Relaxed structures: Fm-3m SnTe(100) on Pmc21 ScAlN2(010) [wurtzite (10-10)]

5 cells of SnTe(100) on 6 of ScAlN2(010), with [031] along [001]; the film is strained by −0.5% and −1.5% in the plane and +0.3% along its normal. The learned potential PET-MAD placed the film on the substrate, for up to three pairs of terminations. DFT then relaxed up to 6 Å on each side of the interface, with the rest of the substrate held and the rest of the film rigid, and the same atoms of each slab alone.

The interface (48 Al, 96 N, 48 Sc, 35 Sn and 35 Te atoms), relaxed in r2SCAN+rVV10:
262
Lattice="0 9.8678 0 -9.9652 0 0 0 0 57.6" pbc="T T F"
N -6.65 2.862 7.146
N -3.328 2.862 7.146
N -0.006 2.862 7.146
Sc -6.649 4.903 7.121
Sc -3.328 4.903 7.121
Sc -0.006 4.903 7.121
N -6.65 7.796 7.146
N -3.328 7.796 7.146
N -0.006 7.796 7.146
Sc -6.649 9.837 7.121
Sc -3.328 9.837 7.121
Sc -0.006 9.837 7.121
Al -8.311 2.433 7.983
Al -4.989 2.433 7.983
Al -1.668 2.433 7.983
Al -8.311 7.367 7.983
Al -4.989 7.367 7.983
Al -1.668 7.367 7.983
N -8.311 0.511 8.128
N -4.989 0.511 8.128
N -1.667 0.511 8.128
N -8.311 5.445 8.128
N -4.989 5.445 8.128
N -1.667 5.445 8.128
N -8.31 2.97 9.797
N -4.988 2.97 9.797
N -1.666 2.97 9.797
N -8.31 7.904 9.797
N -4.988 7.904 9.797
N -1.666 7.904 9.797
Al -8.309 4.844 9.917
Al -4.988 4.844 9.917
Al -1.666 4.844 9.917
Al -8.309 9.778 9.917
Al -4.988 9.778 9.917
Al -1.666 9.778 9.917
N -6.648 0.309 10.822
N -3.326 0.309 10.822
N -0.005 0.309 10.822
N -6.648 5.243 10.822
N -3.326 5.243 10.822
N -0.005 5.243 10.822
Sc -6.647 2.473 10.87
Sc -3.325 2.473 10.87
Sc -0.004 2.473 10.87
Sc -6.647 7.407 10.87
Sc -3.325 7.407 10.87
Sc -0.004 7.407 10.87
Sc -6.644 0.003 12.939
Sc -3.322 0.003 12.939
Sc 0 0.003 12.939
Sc -6.644 4.937 12.939
Sc -3.322 4.937 12.939
Sc 0 4.937 12.939
N -6.644 2.775 12.987
N -3.322 2.775 12.987
N 0 2.775 12.987
N -6.644 7.709 12.987
N -3.322 7.709 12.987
N 0 7.709 12.987
Al -8.304 2.375 13.914
Al -4.983 2.375 13.914
Al -1.661 2.375 13.914
Al -8.304 7.309 13.914
Al -4.983 7.309 13.914
Al -1.661 7.309 13.914
N -8.304 0.497 14.033
N -4.983 0.497 14.033
N -1.661 0.497 14.033
N -8.304 5.431 14.033
N -4.983 5.431 14.033
N -1.661 5.431 14.033
N -8.304 2.964 15.685
N -4.983 2.964 15.685
N -1.661 2.964 15.685
N -8.304 7.898 15.685
N -4.983 7.898 15.685
N -1.661 7.898 15.685
Al -8.304 4.842 15.804
Al -4.983 4.842 15.804
Al -1.661 4.842 15.804
Al -8.304 9.776 15.804
Al -4.983 9.776 15.804
Al -1.661 9.776 15.804
N -6.644 0.308 16.731
N -3.322 0.308 16.731
N 0 0.308 16.731
N -6.644 5.242 16.731
N -3.322 5.242 16.731
N 0 5.242 16.731
Sc -6.644 2.47 16.779
Sc -3.322 2.47 16.779
Sc 0 2.47 16.779
Sc -6.644 7.404 16.779
Sc -3.322 7.404 16.779
Sc 0 7.404 16.779
Sc -6.644 0.003 18.854
Sc -3.322 0.003 18.854
Sc 0 0.003 18.854
N -6.644 2.775 18.902
N -3.322 2.775 18.902
N 0 2.775 18.902
Sc -6.644 4.937 18.854
Sc -3.322 4.937 18.854
Sc 0 4.937 18.854
N -6.644 7.709 18.902
N -3.322 7.709 18.902
N 0 7.709 18.902
Al -8.304 2.375 19.829
Al -4.983 2.375 19.829
Al -1.661 2.375 19.829
Al -8.304 7.309 19.829
Al -4.983 7.309 19.829
Al -1.661 7.309 19.829
N -8.304 0.497 19.948
N -4.983 0.497 19.948
N -1.661 0.497 19.948
N -8.304 5.431 19.948
N -4.983 5.431 19.948
N -1.661 5.431 19.948
N -8.304 2.964 21.601
N -4.983 2.964 21.601
N -1.661 2.964 21.601
N -8.304 7.898 21.601
N -4.983 7.898 21.601
N -1.661 7.898 21.601
Al -8.304 4.842 21.72
Al -4.983 4.842 21.72
Al -1.661 4.842 21.72
Al -8.304 9.776 21.72
Al -4.983 9.776 21.72
Al -1.661 9.776 21.72
N -6.644 0.308 22.647
N -3.322 0.308 22.647
N 0 0.308 22.647
N -6.644 5.242 22.647
N -3.322 5.242 22.647
N 0 5.242 22.647
Sc -6.644 2.47 22.695
Sc -3.322 2.47 22.695
Sc 0 2.47 22.695
Sc -6.644 7.404 22.695
Sc -3.322 7.404 22.695
Sc 0 7.404 22.695
Sc -9.95 0.008 24.747
Sc -9.958 4.921 24.737
Sc -6.613 0.003 24.764
N -9.95 2.768 24.803
N -6.62 2.779 24.824
N -3.328 2.775 24.819
Sc -6.635 4.94 24.763
Sc -3.314 4.938 24.761
N -9.963 7.727 24.816
N -6.628 7.722 24.822
N -3.327 7.716 24.82
Sc -3.346 9.861 24.755
Al -8.289 2.389 25.742
Al -1.651 2.375 25.714
Al -8.293 7.302 25.717
Al -1.667 7.295 25.728
N -8.271 0.513 25.807
N -1.677 0.498 25.775
Al -4.974 2.342 25.76
N -8.321 5.427 25.823
N -1.629 5.418 25.825
N -4.973 5.464 25.808
Al -4.977 7.342 25.796
N -4.976 0.456 25.931
N -1.57 2.943 27.502
N -8.344 2.986 27.54
N -4.966 2.955 27.522
N -8.241 7.882 27.495
N -1.752 7.865 27.513
Al -1.717 9.765 27.513
Al -1.594 4.849 27.604
Al -8.348 4.897 27.61
Al -4.963 4.857 27.559
Al -8.236 9.778 27.552
N -4.974 7.873 27.658
Al -4.973 9.808 27.757
N -0.005 0.178 28.344
N -3.289 5.128 28.396
N -6.641 5.207 28.394
N -3.249 0.485 28.526
N -6.69 0.459 28.559
Sc -9.958 2.222 28.577
Sc -3.256 2.675 28.614
Sc -6.644 2.824 28.629
N -0.002 5.418 28.565
Sc -9.959 7.71 28.572
Sc -3.3 7.142 28.673
Sc -6.673 7.25 28.66
Sn -2.385 9.631 30.416
Sn -7.535 0.59 30.566
Sn -9.909 5.106 30.712
Te -1.081 2.178 31.309
Te -8.761 7.859 31.28
Te -7.013 3.908 31.547
Sn -3.987 3.373 31.591
Te -2.81 6.097 31.599
Sn -5.818 6.671 31.621
Te -4.951 0.017 31.717
Te -3.897 3.035 34.51
Te -5.917 6.917 34.547
Sn -6.988 3.889 34.62
Sn -2.798 6.053 34.646
Te -1.91 8.965 34.647
Sn -4.893 0.04 34.678
Te -7.898 0.983 34.651
Sn -0.843 2.014 34.686
Te -9.885 4.976 34.664
Sn -8.947 7.935 34.682
Te -4.904 0.042 37.81
Sn -7.894 1.029 37.81
Te -0.918 2.016 37.81
Sn -3.908 3.003 37.81
Te -6.898 3.989 37.81
Sn -9.887 4.976 37.81
Te -2.911 5.963 37.81
Sn -5.901 6.95 37.81
Te -8.89 7.936 37.81
Sn -1.915 8.923 37.81
Sn -4.904 0.042 40.988
Te -7.894 1.029 40.988
Sn -0.918 2.016 40.988
Te -3.908 3.003 40.988
Sn -6.898 3.989 40.988
Te -9.887 4.976 40.988
Sn -2.911 5.963 40.988
Te -5.901 6.95 40.988
Sn -8.89 7.936 40.988
Te -1.915 8.923 40.988
Te -4.904 0.042 44.166
Sn -7.894 1.029 44.166
Te -0.918 2.016 44.166
Sn -3.908 3.003 44.166
Te -6.898 3.989 44.166
Sn -9.887 4.976 44.166
Te -2.911 5.963 44.166
Sn -5.901 6.95 44.166
Te -8.89 7.936 44.166
Sn -1.915 8.923 44.166
Te -7.909 1.023 47.399
Te -3.922 2.997 47.399
Te -9.902 4.97 47.399
Te -5.915 6.944 47.399
Te -1.929 8.917 47.399
Sn -4.911 0.044 47.457
Sn -0.925 2.017 47.457
Sn -6.904 3.991 47.457
Sn -2.918 5.965 47.457
Sn -8.898 7.938 47.457
Sn -7.892 1.035 50.394
Sn -3.906 3.009 50.394
Sn -9.885 4.982 50.394
Sn -5.899 6.956 50.394
Sn -1.913 8.929 50.394
Te -4.911 0.035 50.505
Te -0.925 2.008 50.505
Te -6.904 3.982 50.505
Te -2.918 5.955 50.505
Te -8.897 7.929 50.505

The strained slab of Fm-3m SnTe(100) alone (35 Sn and 35 Te atoms), relaxed in r2SCAN+rVV10:
70
Lattice="0 9.8678 0 -9.9652 0 0 0 0 33.6" pbc="T T F"
Te -4.91 0.052 7.289
Te -0.921 2.022 7.29
Te -6.906 3.999 7.289
Te -2.915 5.971 7.29
Te -8.897 7.947 7.291
Sn -7.838 1.041 7.4
Sn -3.849 3.016 7.401
Sn -9.833 4.991 7.401
Sn -5.847 6.966 7.401
Sn -1.859 8.937 7.403
Sn -4.887 0.051 10.333
Sn -0.9 2.024 10.332
Sn -6.882 4 10.33
Sn -2.896 5.973 10.33
Sn -8.874 7.946 10.332
Te -7.885 1.034 10.393
Te -3.902 3.007 10.393
Te -9.883 4.981 10.393
Te -5.896 6.955 10.393
Te -1.909 8.928 10.393
Te -4.88 0.052 13.616
Sn -7.87 1.038 13.616
Te -0.894 2.025 13.616
Sn -3.884 3.012 13.616
Te -6.873 3.999 13.616
Sn -9.863 4.986 13.616
Te -2.887 5.972 13.616
Sn -5.877 6.959 13.616
Te -8.866 7.946 13.616
Sn -1.891 8.933 13.616
Sn -4.88 0.052 16.794
Te -7.87 1.038 16.794
Sn -0.894 2.025 16.794
Te -3.884 3.012 16.794
Sn -6.873 3.999 16.794
Te -9.863 4.986 16.794
Sn -2.887 5.972 16.794
Te -5.877 6.959 16.794
Sn -8.866 7.946 16.794
Te -1.891 8.933 16.794
Te -4.88 0.052 19.973
Sn -7.87 1.038 19.973
Te -0.894 2.025 19.973
Sn -3.884 3.012 19.973
Te -6.873 3.999 19.973
Sn -9.863 4.986 19.973
Te -2.887 5.972 19.973
Sn -5.877 6.959 19.973
Te -8.866 7.946 19.973
Sn -1.891 8.933 19.973
Te -7.884 1.033 23.206
Te -3.898 3.006 23.206
Te -9.877 4.98 23.206
Te -5.891 6.953 23.206
Te -1.905 8.927 23.206
Sn -4.887 0.053 23.263
Sn -0.901 2.027 23.263
Sn -6.88 4 23.263
Sn -2.894 5.974 23.263
Sn -8.873 7.948 23.263
Sn -7.868 1.045 26.2
Sn -3.882 3.018 26.2
Sn -9.861 4.992 26.2
Sn -5.875 6.965 26.2
Sn -1.889 8.939 26.2
Te -4.887 0.044 26.311
Te -0.9 2.018 26.311
Te -6.88 3.991 26.311
Te -2.893 5.965 26.311
Te -8.873 7.939 26.311
